Relaxed structures from a DFT study of an adatom of Y on free-standing monolayer InSe

They can include metastable forms and reference structures, such as a clean host or a free molecule. Learned potentials proposed many of the starting structures, and made any amorphous part.

A slab (In72Se72Y, charge +1, net moment 2 μB), relaxed in r2SCAN+rVV10:
145
Lattice="24.0428 0 0 -12.0214 20.8217 0 0 0 21" pbc="T T F"
Se 0.007 2.424 7.297
Se -9.883 19.584 7.304
Se 9.931 19.604 7.313
Se -5.997 12.713 7.447
Se -1.989 19.655 7.448
Se 4.012 2.302 7.491
Se 8.02 2.314 7.453
Se 12.024 2.308 7.458
Se 16.029 2.311 7.461
Se 20.036 2.308 7.518
Se -2.004 5.806 7.457
Se 2.015 5.793 7.485
Se 6.019 5.777 7.457
Se 10.023 5.781 7.454
Se 14.026 5.78 7.456
Se 18.032 5.78 7.46
Se 12.024 9.247 7.455
Se -4.002 9.252 7.454
Se 0.007 9.258 7.458
Se 4.013 9.255 7.453
Se 8.018 9.25 7.461
Se 16.031 9.251 7.456
Se -1.996 12.719 7.46
Se 2.01 12.719 7.462
Se 6.012 12.718 7.455
Se 10.025 12.718 7.46
Se 14.023 12.717 7.455
Se -7.998 16.173 7.484
Se -3.994 16.185 7.456
Se 0.007 16.188 7.462
Se 4.008 16.185 7.463
Se 8.014 16.181 7.497
Se 12.028 16.195 7.498
Se -5.985 19.657 7.483
Se 2.007 19.657 7.457
Se 5.992 19.651 7.467
In -11.966 20.798 8.299
In 8.053 0.005 8.732
In 16.015 0 8.739
In -1.973 3.478 8.704
In 1.986 3.465 8.704
In 6.035 3.475 8.74
In 10.025 3.471 8.732
In 14.02 3.47 8.735
In 8.025 6.937 8.734
In 12.024 6.936 8.733
In 16.024 6.94 8.733
In 20.026 6.949 8.735
In -0.002 6.957 8.738
In 4.034 6.954 8.737
In -6.006 10.405 8.73
In -2 10.409 8.735
In 2.012 10.409 8.737
In 6.014 10.407 8.734
In 10.024 10.4 8.735
In 14.025 10.4 8.732
In 8.015 13.849 8.742
In 16.041 13.842 8.732
In -4 13.871 8.734
In 0.006 13.875 8.737
In 4.011 13.872 8.74
In 12.026 13.855 8.744
In -5.983 17.332 8.746
In -1.994 17.346 8.735
In 2.006 17.346 8.739
In 5.993 17.342 8.748
In -9.993 17.351 8.727
In 10.014 17.371 8.719
In -8.003 20.796 8.724
In 0.006 20.816 8.732
In 8.024 20.788 8.716
In 18.004 3.483 8.751
In 23.179 0.497 10.886
In 4.066 0.002 11.515
In 8.068 0.003 11.512
In 15.989 0.002 11.522
In 19.937 0.04 11.517
In 2.06 3.505 11.502
In 6.053 3.484 11.526
In 10.026 3.473 11.519
In 14.009 3.474 11.521
In 17.964 3.506 11.534
In 21.95 3.525 11.505
In 8.027 6.939 11.521
In 12.022 6.937 11.519
In 16.014 6.948 11.519
In -0.004 6.954 11.521
In 4.04 6.965 11.518
In 20.013 6.965 11.519
In -6.007 10.404 11.515
In -2 10.409 11.521
In 2.01 10.408 11.523
In 6.014 10.406 11.521
In 10.023 10.397 11.522
In 14.023 10.398 11.518
In 8.006 13.834 11.523
In 12.027 13.835 11.53
In 16.05 13.827 11.512
In -3.998 13.87 11.521
In 0.005 13.874 11.522
In 4.009 13.871 11.526
In -5.984 17.332 11.528
In -1.993 17.344 11.522
In 2.003 17.343 11.525
In 5.992 17.341 11.531
In 10.01 17.289 11.518
In 14.051 17.294 11.518
In 0.003 20.816 11.517
Se 4.017 2.309 12.788
Se 8.029 2.309 12.806
Se 12.017 2.307 12.797
Se 16.002 2.31 12.814
Se 19.992 2.337 12.804
Se -2.023 5.817 12.804
Se 2.025 5.802 12.778
Se 6.021 5.785 12.808
Se 10.023 5.781 12.8
Se 14.022 5.783 12.8
Se 18.02 5.804 12.811
Se 8.017 9.249 12.797
Se 12.024 9.246 12.801
Se -4.006 9.261 12.804
Se 0.005 9.254 12.803
Se 4.014 9.258 12.809
Se 16.03 9.256 12.796
Se -5.994 12.705 12.806
Se -1.996 12.718 12.799
Se 2.006 12.717 12.802
Se 6.006 12.709 12.812
Se 10.02 12.709 12.811
Se 14.034 12.709 12.807
Se -7.989 16.139 12.778
Se -3.99 16.181 12.806
Se 0.005 16.185 12.801
Se 4.003 16.182 12.81
Se 8.004 16.158 12.785
Se 12.029 16.185 12.794
Se -5.955 19.666 12.777
Se -1.983 19.654 12.806
Se 1.992 19.655 12.808
Se 5.961 19.66 12.812
Se 0.008 2.574 12.975
Se -9.707 19.482 12.996
Se 9.77 19.517 13.009
Y -11.943 20.761 13.702

A slab (In72Se72Y, charge +2, net moment 1 μB), relaxed in HSE06:
145
Lattice="24.2335 0 0 -12.1167 20.9868 0 0 0 21" pbc="T T F"
Se 0.036 2.353 7.129
Se 20.161 2.353 7.128
Se 10.098 19.782 7.128
Se 4.066 2.331 7.199
Se 8.085 2.332 7.217
Se 12.111 2.332 7.217
Se 16.129 2.331 7.199
Se 6.066 5.834 7.218
Se 10.098 5.831 7.218
Se 14.13 5.834 7.218
Se -2.019 5.885 7.159
Se 2.032 5.854 7.199
Se 18.163 5.854 7.199
Se -4.042 9.343 7.211
Se 0.004 9.343 7.211
Se 4.042 9.334 7.217
Se 8.079 9.328 7.218
Se 12.116 9.328 7.218
Se 16.153 9.334 7.217
Se -6.056 12.827 7.217
Se -2.019 12.83 7.215
Se 2.018 12.827 7.217
Se 6.055 12.821 7.217
Se 10.098 12.818 7.218
Se 14.14 12.821 7.216
Se -8.066 16.314 7.211
Se -4.035 16.322 7.215
Se -0.003 16.322 7.215
Se 4.028 16.314 7.211
Se 8.064 16.301 7.199
Se 12.132 16.301 7.199
Se -10.049 19.794 7.159
Se -6.043 19.817 7.211
Se -2.019 19.82 7.217
Se 2.006 19.817 7.211
Se 6.012 19.795 7.159
In -2.019 3.525 8.275
In -12.093 20.974 8.275
In 8.056 20.974 8.275
In 4.067 -0.002 8.446
In 16.129 -0.002 8.446
In 2.055 3.519 8.395
In 18.141 3.519 8.394
In -4.05 7.021 8.446
In 0.012 7.022 8.446
In 10.098 17.449 8.394
In -10.081 17.467 8.446
In 6.043 17.468 8.446
In 8.089 0.002 8.473
In 12.106 0.002 8.473
In 6.085 3.51 8.47
In 10.098 3.505 8.475
In 14.11 3.51 8.47
In 4.062 7.014 8.47
In 8.087 7.002 8.476
In 12.108 7.002 8.476
In 16.133 7.014 8.47
In -6.065 10.503 8.473
In -2.019 10.508 8.468
In 2.027 10.503 8.473
In 6.065 10.491 8.475
In 10.098 10.483 8.476
In 14.131 10.491 8.475
In -8.073 13.982 8.473
In -4.037 13.993 8.473
In -0.001 13.993 8.473
In 4.035 13.982 8.473
In 8.075 13.964 8.47
In 12.121 13.963 8.47
In -6.046 17.483 8.468
In -2.019 17.488 8.473
In 2.008 17.483 8.469
In -2.019 3.611 11.064
In -12.019 20.931 11.064
In 7.981 20.932 11.064
In 4.073 0.003 11.248
In 16.122 0.003 11.248
In 2.216 3.612 11.201
In 17.977 3.613 11.201
In -4.058 7.025 11.248
In 0.019 7.025 11.248
In 10.098 17.261 11.2
In -10.082 17.459 11.248
In 6.044 17.459 11.248
In 8.088 0.001 11.274
In 12.107 0.001 11.274
In 6.106 3.512 11.274
In 10.097 3.506 11.277
In 14.088 3.513 11.274
In 4.075 7.03 11.274
In 8.089 7.003 11.278
In 12.105 7.003 11.278
In 16.119 7.031 11.274
In -6.064 10.503 11.274
In -2.019 10.505 11.269
In 2.025 10.503 11.274
In 6.065 10.49 11.277
In 10.098 10.481 11.278
In 14.13 10.491 11.276
In 8.067 13.943 11.274
In 12.129 13.943 11.274
In -8.072 13.983 11.274
In -4.036 13.993 11.274
In -0.002 13.993 11.274
In 4.034 13.983 11.274
In -6.048 17.484 11.268
In -2.019 17.487 11.274
In 2.01 17.484 11.269
Se -0.008 2.328 12.366
Se 20.203 2.328 12.365
Se 10.098 19.831 12.365
Se 4.06 2.329 12.53
Se 8.087 2.329 12.54
Se 12.108 2.329 12.541
Se 16.134 2.329 12.53
Se -2.02 5.807 12.481
Se 6.064 5.833 12.536
Se 10.097 5.83 12.539
Se 14.131 5.834 12.536
Se 2.027 5.85 12.53
Se 18.167 5.852 12.53
Se -4.037 9.323 12.525
Se -0.001 9.323 12.525
Se 4.04 9.338 12.54
Se 8.078 9.328 12.539
Se 12.117 9.328 12.539
Se 16.155 9.338 12.541
Se -6.056 12.828 12.535
Se -2.019 12.825 12.532
Se 2.017 12.827 12.535
Se 6.051 12.82 12.54
Se 10.098 12.819 12.536
Se 14.145 12.82 12.54
Se -8.081 16.328 12.525
Se -4.04 16.325 12.532
Se 0.001 16.324 12.533
Se 4.043 16.328 12.525
Se 8.064 16.306 12.53
Se 12.131 16.306 12.53
Se -10.118 19.834 12.481
Se -6.063 19.823 12.525
Se -2.019 19.819 12.535
Se 2.025 19.823 12.525
Se 6.08 19.834 12.482
Y 22.214 1.166 13.872

A slab (In72Se72Y, charge +2, net moment 1 μB), relaxed in HSE06:
145
Lattice="24.2335 0 0 -12.1167 20.9868 0 0 0 21" pbc="T T F"
Se 0.032 2.343 7.294
Se 4.076 2.331 7.323
Se 8.097 2.33 7.343
Se 6.077 5.832 7.325
Se 10.115 5.823 7.34
Se -2.012 5.862 7.337
Se 2.03 5.864 7.33
Se -4.039 9.338 7.35
Se -0.001 9.343 7.341
Se 4.041 9.34 7.317
Se 8.087 9.322 7.326
Se 12.131 9.315 7.339
Se -6.061 12.828 7.35
Se -2.027 12.833 7.346
Se 2.01 12.831 7.336
Se 6.048 12.817 7.316
Se 10.105 12.807 7.324
Se 14.148 12.809 7.342
Se -8.078 16.32 7.348
Se -4.045 16.327 7.348
Se -0.01 16.326 7.346
Se 4.024 16.316 7.341
Se 8.053 16.296 7.328
Se 12.137 16.291 7.321
Se -10.072 19.806 7.319
Se -6.056 19.822 7.348
Se 2.01 19.816 7.35
Se 6.033 19.799 7.335
Se 10.104 19.786 7.294
Se 12.132 2.329 7.356
Se 16.158 2.322 7.356
Se 20.228 2.314 7.396
Se 14.151 5.821 7.36
Se 18.184 5.833 7.356
Se 16.166 9.315 7.356
Se -2.023 19.822 7.35
In -1.958 3.532 8.521
In 2.066 3.522 8.509
In 18.174 3.499 8.546
In 10.099 17.435 8.507
In 8.078 20.918 8.517
In -12.098 20.975 8.487
In 4.056 0.004 8.587
In 8.082 0.003 8.605
In 6.095 3.513 8.588
In 10.11 3.501 8.603
In 14.13 3.5 8.617
In -4.041 7.024 8.6
In 0.018 7.031 8.594
In 4.078 7.023 8.574
In 8.098 6.997 8.586
In 12.122 6.993 8.604
In 16.151 6.999 8.617
In -6.062 10.505 8.607
In -2.019 10.511 8.603
In 2.03 10.504 8.588
In 6.068 10.488 8.575
In 10.106 10.474 8.586
In 14.14 10.48 8.602
In 8.074 13.943 8.573
In -4.043 13.998 8.605
In -0.006 13.995 8.6
In 4.035 13.976 8.588
In 12.122 13.951 8.587
In 16.155 13.986 8.605
In -6.057 17.488 8.604
In -2.027 17.49 8.606
In 2.004 17.48 8.603
In 6.037 17.456 8.592
In 14.141 17.472 8.587
In -0.012 20.984 8.608
In 4.014 20.974 8.599
In 24.164 0.042 11.303
In 2.242 3.639 11.307
In 18 3.6 11.345
In -1.892 3.688 11.312
In 10.086 17.222 11.304
In 7.976 20.783 11.307
In 4.029 0.021 11.387
In 8.064 0.004 11.407
In 6.119 3.522 11.392
In 10.11 3.503 11.404
In 14.113 3.503 11.422
In 8.104 7 11.388
In 12.119 6.994 11.406
In 16.139 7.013 11.422
In -4.057 7.053 11.397
In 0.033 7.057 11.396
In 4.102 7.056 11.373
In -6.069 10.521 11.408
In -2.022 10.519 11.403
In 2.032 10.512 11.389
In 6.071 10.486 11.377
In 10.107 10.469 11.388
In 14.138 10.479 11.404
In 8.057 13.907 11.373
In 12.127 13.927 11.391
In -4.049 14.005 11.406
In -0.01 13.997 11.4
In 4.029 13.971 11.389
In 16.145 14.001 11.406
In 6.022 17.429 11.395
In -6.072 17.497 11.404
In -2.036 17.491 11.406
In 1.996 17.478 11.403
In 14.112 17.488 11.387
In -0.028 20.982 11.408
In 3.981 20.974 11.397
Se 20.337 2.248 12.545
Se 6.077 5.845 12.647
Se 2.07 5.89 12.633
Se 8.083 9.325 12.645
Se 10.094 12.802 12.646
Se 8.051 16.249 12.633
Se -10.195 19.878 12.604
Se 8.094 2.335 12.666
Se 12.119 2.324 12.674
Se 16.167 2.316 12.685
Se 4.073 2.353 12.654
Se 10.106 5.829 12.662
Se 14.141 5.827 12.677
Se 18.194 5.828 12.686
Se -2.024 5.903 12.67
Se 12.122 9.32 12.662
Se 16.163 9.329 12.674
Se -4.046 9.354 12.668
Se 0.008 9.357 12.661
Se 4.051 9.351 12.653
Se -6.071 12.845 12.667
Se -2.029 12.839 12.663
Se 2.012 12.83 12.655
Se 6.044 12.803 12.653
Se 14.141 12.81 12.665
Se -8.111 16.349 12.656
Se -4.06 16.335 12.665
Se -0.016 16.325 12.663
Se 4.018 16.302 12.66
Se 12.115 16.283 12.654
Se -6.097 19.836 12.657
Se -2.042 19.822 12.667
Se 1.994 19.814 12.668
Se 5.995 19.788 12.669
Se 0.132 2.686 12.814
Se 9.863 19.533 12.799
Y 22.452 1.03 13.706

A slab (In72Se72Y, charge +1), relaxed in HSE06:
145
Lattice="24.2335 0 0 -12.1167 20.9868 0 0 0 21" pbc="T T F"
Se -9.939 19.722 7.218
Se 9.939 19.723 7.217
Se -0.001 2.389 7.445
Se 10.092 5.818 7.55
Se 14.139 5.819 7.548
Se -4.021 9.309 7.548
Se 8.065 9.305 7.536
Se 12.116 9.303 7.52
Se 16.167 9.306 7.534
Se -6.038 12.8 7.51
Se -2.012 12.811 7.544
Se 2.013 12.81 7.544
Se 6.039 12.8 7.512
Se 10.088 12.794 7.488
Se 14.145 12.794 7.487
Se -8.036 16.277 7.481
Se -4.019 16.314 7.515
Se 0 16.322 7.535
Se 4.02 16.314 7.513
Se 8.038 16.277 7.478
Se 12.118 16.29 7.456
Se -6.037 19.825 7.532
Se -2.017 19.826 7.541
Se 2.017 19.826 7.541
Se 6.035 19.824 7.524
Se 8.057 2.34 7.566
Se 12.115 2.333 7.559
Se 16.173 2.34 7.562
Se 20.25 2.366 7.645
Se 6.05 5.814 7.563
Se 18.182 5.816 7.558
Se 0 9.306 7.573
Se 4.022 9.308 7.55
Se 3.98 2.363 7.653
Se -2.004 5.779 7.699
Se 2.004 5.778 7.701
In 12.116 20.811 8.212
In -10.072 17.484 8.629
In 10.073 17.484 8.626
In 12.117 13.949 8.72
In 16.166 13.949 8.747
In 8.068 13.951 8.748
In 6.041 17.473 8.748
In -8.109 20.942 8.715
In 8.105 20.945 8.706
In 8.092 0.005 8.803
In 12.117 -0.001 8.805
In 16.143 0.005 8.8
In 6.059 3.506 8.845
In 10.094 3.496 8.813
In 14.137 3.496 8.811
In 18.171 3.508 8.839
In 4.061 7 8.838
In 8.076 6.983 8.807
In 12.116 6.983 8.795
In 16.155 6.984 8.804
In 20.171 7 8.834
In -6.048 10.479 8.784
In -2.016 10.488 8.816
In 2.017 10.488 8.816
In 6.048 10.479 8.786
In 10.096 10.47 8.767
In 14.137 10.471 8.766
In -4.035 13.983 8.777
In 0.001 13.991 8.794
In 4.035 13.984 8.777
In -6.04 17.472 8.752
In -2.015 17.489 8.788
In 2.016 17.489 8.787
In -1.929 3.435 8.928
In 1.925 3.435 8.932
In 0 7.021 8.898
In 0.03 0.233 10.928
In 10.113 17.409 11.44
In 14.125 17.405 11.444
In 4.06 0.02 11.533
In 20.172 0.03 11.521
In 12.117 13.928 11.52
In 8.081 13.97 11.545
In 16.156 13.965 11.545
In -6.056 17.484 11.548
In 6.059 17.487 11.545
In 8.091 0.01 11.6
In 12.118 0.001 11.605
In 16.148 0.011 11.598
In 6.069 3.527 11.644
In 10.096 3.499 11.615
In 14.135 3.499 11.613
In 18.159 3.53 11.637
In 8.085 6.994 11.609
In 12.116 6.989 11.595
In 16.146 6.995 11.606
In 4.087 7.056 11.626
In 20.144 7.058 11.622
In -6.066 10.509 11.584
In -2.024 10.518 11.618
In 2.025 10.519 11.619
In 6.066 10.51 11.586
In 10.099 10.476 11.568
In 14.133 10.476 11.567
In -4.044 14.002 11.578
In 0.001 14.007 11.593
In 4.046 14.004 11.577
In -2.02 17.495 11.588
In 2.023 17.496 11.587
In 0.001 7.067 11.687
In -1.938 3.537 11.781
In 1.927 3.531 11.785
Se 12.116 16.305 12.736
Se 8.083 9.337 12.842
Se 12.116 9.328 12.835
Se 16.15 9.337 12.84
Se -6.07 12.844 12.833
Se 6.073 12.847 12.833
Se 10.102 12.821 12.809
Se 14.131 12.821 12.809
Se -2.027 12.859 12.85
Se -8.106 16.322 12.767
Se -4.055 16.336 12.832
Se 0.002 16.339 12.845
Se 4.06 16.339 12.83
Se 8.111 16.33 12.766
Se -10.073 19.748 12.797
Se -6.081 19.821 12.808
Se 6.09 19.823 12.805
Se 10.105 19.776 12.755
Se 4.018 2.301 12.863
Se 8.075 2.328 12.88
Se 12.116 2.329 12.864
Se 16.158 2.329 12.876
Se 20.207 2.305 12.858
Se 6.072 5.846 12.9
Se 10.102 5.831 12.864
Se 14.131 5.831 12.863
Se 18.16 5.847 12.896
Se -2.076 5.933 12.892
Se 2.073 5.931 12.895
Se -4.059 9.379 12.878
Se 0 9.4 12.913
Se 4.059 9.38 12.879
Se 2.03 12.86 12.85
Se -2.022 19.82 12.857
Se 2.028 19.821 12.855
Se -0.008 3.025 13.59
Y 0.017 0.324 13.783

A slab (In72Se72Y, net moment 1 μB), relaxed in HSE06:
145
Lattice="24.2335 0 0 -12.1167 20.9868 0 0 0 21" pbc="T T F"
Se -9.864 19.711 7.3
Se 0.002 2.524 7.428
Se 9.992 19.788 7.571
Se 4.032 2.347 7.718
Se 8.09 2.344 7.686
Se 12.125 2.336 7.719
Se 16.162 2.339 7.731
Se 2.027 5.845 7.744
Se 6.066 5.844 7.695
Se 10.103 5.843 7.712
Se 14.134 5.837 7.726
Se 18.168 5.819 7.734
Se -4.044 9.324 7.724
Se -0.005 9.331 7.718
Se 4.038 9.341 7.712
Se 8.079 9.344 7.727
Se 12.113 9.34 7.729
Se 16.148 9.332 7.735
Se -6.062 12.819 7.72
Se -2.02 12.817 7.726
Se 2.02 12.826 7.733
Se 6.056 12.836 7.734
Se 10.098 12.844 7.743
Se 14.116 12.841 7.738
Se -8.076 16.307 7.725
Se -4.022 16.307 7.7
Se 0.008 16.319 7.726
Se 4.042 16.327 7.745
Se -5.996 19.81 7.692
Se -1.993 19.815 7.694
Se 2.028 19.815 7.718
Se 20.204 2.296 7.837
Se -2.032 5.821 7.764
Se 8.086 16.341 7.82
Se 12.07 16.371 7.842
Se 6.083 19.832 7.846
In 0.177 0.052 8.362
In -8.096 20.934 8.834
In 8.118 0.012 8.943
In 1.963 3.478 8.928
In 6.075 3.512 8.942
In -6.043 17.473 8.945
In -10.092 17.609 8.912
In 16.134 0.015 8.998
In -1.948 3.461 8.969
In 10.101 3.508 8.958
In 14.139 3.505 8.979
In 18.161 3.502 9.013
In -0.003 7.01 8.983
In 4.059 7.013 8.966
In 8.081 7.005 8.965
In 12.116 7.006 8.976
In 16.151 6.998 8.985
In 20.175 7 8.989
In -6.059 10.495 8.981
In -2.024 10.488 8.98
In 2.016 10.491 8.977
In 6.052 10.504 8.978
In 10.096 10.508 8.987
In 14.129 10.506 8.986
In -4.041 13.986 8.972
In -0.003 13.988 8.98
In 4.037 13.994 8.994
In 8.073 13.988 9.011
In 12.108 13.999 9.02
In 16.154 13.986 8.98
In -2.016 17.488 8.962
In 2.021 17.49 8.989
In 6.044 17.473 9.049
In 0.01 20.984 8.965
In 10.082 17.611 9.079
In 8.162 20.94 9.073
In 12.044 20.063 10.89
In 4.065 0.011 11.659
In 8.106 0.012 11.735
In 1.976 3.463 11.749
In 6.082 3.52 11.737
In -10.102 17.501 11.74
In -6.053 17.478 11.74
In 16.078 0.013 11.784
In -1.996 3.471 11.788
In 10.094 3.507 11.758
In 14.126 3.507 11.779
In 18.139 3.505 11.808
In -0.009 6.998 11.776
In 4.05 7.003 11.758
In 8.077 7 11.765
In 12.111 7.004 11.775
In 16.146 6.999 11.785
In 20.166 7.007 11.781
In -2.027 10.486 11.781
In 2.008 10.483 11.778
In 6.042 10.487 11.777
In 10.092 10.497 11.787
In 14.128 10.5 11.787
In 18.172 10.495 11.78
In -4.047 13.989 11.772
In -0.012 13.984 11.778
In 4.023 13.982 11.796
In 8.051 13.964 11.802
In 12.098 13.974 11.815
In 16.156 13.974 11.774
In -2.03 17.488 11.763
In 2.002 17.485 11.79
In 6.026 17.456 11.842
In -0.018 20.985 11.764
In 10.079 17.613 11.927
In 8.071 20.921 11.911
Se 4.04 2.319 12.939
Se -6.047 19.84 12.944
Se 8.075 2.336 13.007
Se 12.102 2.333 13.017
Se 20.193 2.338 13.033
Se -2.045 5.833 13.002
Se 2.033 5.816 12.98
Se 6.06 5.827 13.02
Se 10.092 5.832 13.022
Se 14.123 5.837 13.036
Se -4.048 9.331 13.042
Se -0.009 9.322 13.04
Se 4.027 9.317 13.034
Se 8.068 9.323 13.027
Se 12.111 9.328 13.038
Se 16.15 9.332 13.034
Se -6.059 12.821 13.036
Se -2.032 12.82 13.03
Se 1.998 12.81 13.036
Se -8.068 16.312 12.996
Se -4.046 16.324 13.02
Se -0.024 16.317 13.029
Se 12.135 16.341 13.031
Se -2.03 19.82 13.021
Se 5.941 19.822 13.043
Se 16.125 2.338 13.06
Se 18.16 5.837 13.055
Se 6.029 12.797 13.053
Se 10.082 12.813 13.067
Se 14.137 12.826 13.052
Se 3.989 16.3 13.072
Se 8.032 16.257 13.072
Se 1.968 19.816 13.05
Se -9.852 19.751 13.179
Se -0.005 2.598 13.303
Se 9.517 19.567 13.7
Y 11.92 20.879 13.686

A slab (In72Se72Y, net moment 1 μB), relaxed in HSE06:
145
Lattice="24.2335 0 0 -12.1167 20.9868 0 0 0 21" pbc="T T F"
Se 0.01 2.381 6.905
Se 20.187 2.381 6.908
Se -10.02 19.753 6.924
Se 5.986 19.754 6.925
Se 4.051 2.335 7.027
Se 8.082 2.334 7.048
Se 12.115 2.334 7.048
Se 16.147 2.335 7.028
Se -2.018 5.863 7.018
Se 2.034 5.851 7.048
Se 18.162 5.852 7.048
Se 10.099 19.737 6.993
Se -6.037 19.807 7.035
Se -2.018 19.816 7.042
Se 2.002 19.808 7.036
Se 6.068 5.842 7.059
Se 10.098 5.841 7.067
Se 14.128 5.842 7.059
Se -4.044 9.343 7.056
Se 0.008 9.343 7.055
Se 4.056 9.346 7.077
Se 8.086 9.347 7.096
Se 12.11 9.347 7.096
Se 16.141 9.346 7.077
Se -6.072 12.829 7.081
Se -2.018 12.826 7.064
Se 2.035 12.83 7.081
Se 10.098 12.85 7.115
Se 6.089 12.858 7.109
Se 14.108 12.859 7.108
Se -8.086 16.306 7.066
Se -4.037 16.313 7.052
Se 0.002 16.313 7.053
Se 4.051 16.307 7.067
Se 8.198 16.409 7.347
Se 11.999 16.409 7.347
In -12.06 20.981 8.072
In 8.026 20.98 8.074
In -2.017 3.492 8.182
In 2.005 3.488 8.227
In 18.192 3.489 8.229
In 6.065 3.502 8.296
In 10.098 3.502 8.306
In 14.132 3.502 8.296
In -4.041 7.009 8.29
In 0.004 7.009 8.289
In 4.055 7.01 8.315
In 8.083 7.007 8.327
In 12.113 7.007 8.327
In 16.141 7.01 8.315
In -6.064 10.5 8.325
In -2.018 10.498 8.313
In 2.027 10.5 8.326
In 6.07 10.519 8.346
In 14.127 10.52 8.346
In -4.04 13.99 8.319
In 0.004 13.99 8.319
In -6.061 17.478 8.302
In -2.018 17.485 8.3
In 2.025 17.478 8.303
In -8.082 20.964 8.251
In -4.034 20.982 8.297
In -0.002 20.982 8.298
In 4.048 20.964 8.253
In 10.098 10.521 8.361
In 4.05 13.998 8.352
In 8.1 13.997 8.419
In 12.097 13.997 8.418
In 16.147 13.997 8.352
In -10.066 17.509 8.357
In 6.03 17.51 8.358
In 10.098 17.703 8.757
In 8.25 20.767 10.841
In 11.943 20.768 10.838
In -2.022 3.537 10.986
In 2.078 3.492 11.035
In 18.117 3.488 11.037
In 6.065 3.49 11.095
In 10.096 3.492 11.106
In 14.129 3.489 11.096
In 0.004 6.996 11.087
In 4.044 6.99 11.115
In 8.078 6.993 11.126
In 12.116 6.992 11.126
In 16.15 6.988 11.115
In 20.187 6.994 11.087
In -2.021 10.486 11.113
In 2.018 10.489 11.124
In 6.054 10.495 11.147
In 14.139 10.495 11.146
In 18.174 10.488 11.124
In -4.04 13.987 11.118
In -0.002 13.987 11.118
In -6.059 17.478 11.103
In -2.021 17.484 11.099
In 2.016 17.479 11.103
In -8.124 20.952 11.05
In -4.047 20.976 11.095
In 0.005 20.976 11.095
In 4.082 20.952 11.052
In 10.097 10.504 11.164
In 4.04 13.991 11.153
In 8.084 13.978 11.205
In 12.107 13.979 11.204
In 16.151 13.991 11.153
In -10.078 17.484 11.154
In 6.035 17.485 11.155
In 10.094 17.843 11.719
Se -0.039 2.285 12.261
Se 4.028 2.304 12.323
Se 16.164 2.303 12.325
Se 20.233 2.284 12.266
Se -2.021 5.805 12.322
Se 2.007 5.792 12.337
Se 18.186 5.788 12.337
Se -6.083 19.825 12.328
Se 2.041 19.826 12.33
Se -10.179 19.872 12.285
Se 6.136 19.871 12.287
Se 8.073 2.322 12.353
Se 12.119 2.322 12.354
Se 6.054 5.811 12.367
Se 10.097 5.816 12.373
Se 14.14 5.81 12.367
Se -4.037 9.306 12.366
Se -0.005 9.307 12.366
Se 4.026 9.307 12.382
Se 8.071 9.312 12.393
Se 12.123 9.312 12.393
Se 16.166 9.305 12.381
Se -6.048 12.813 12.382
Se -2.021 12.813 12.37
Se 2.005 12.814 12.382
Se 6.034 12.804 12.426
Se 14.157 12.804 12.426
Se -8.046 16.325 12.401
Se -4.034 16.323 12.361
Se -0.008 16.323 12.361
Se 4.003 16.325 12.401
Se 7.997 16.294 12.437
Se 12.192 16.295 12.437
Se -2.021 19.819 12.35
Se 10.096 12.802 12.469
Y 22.215 0.417 13.214
Se 10.097 18.962 14.095
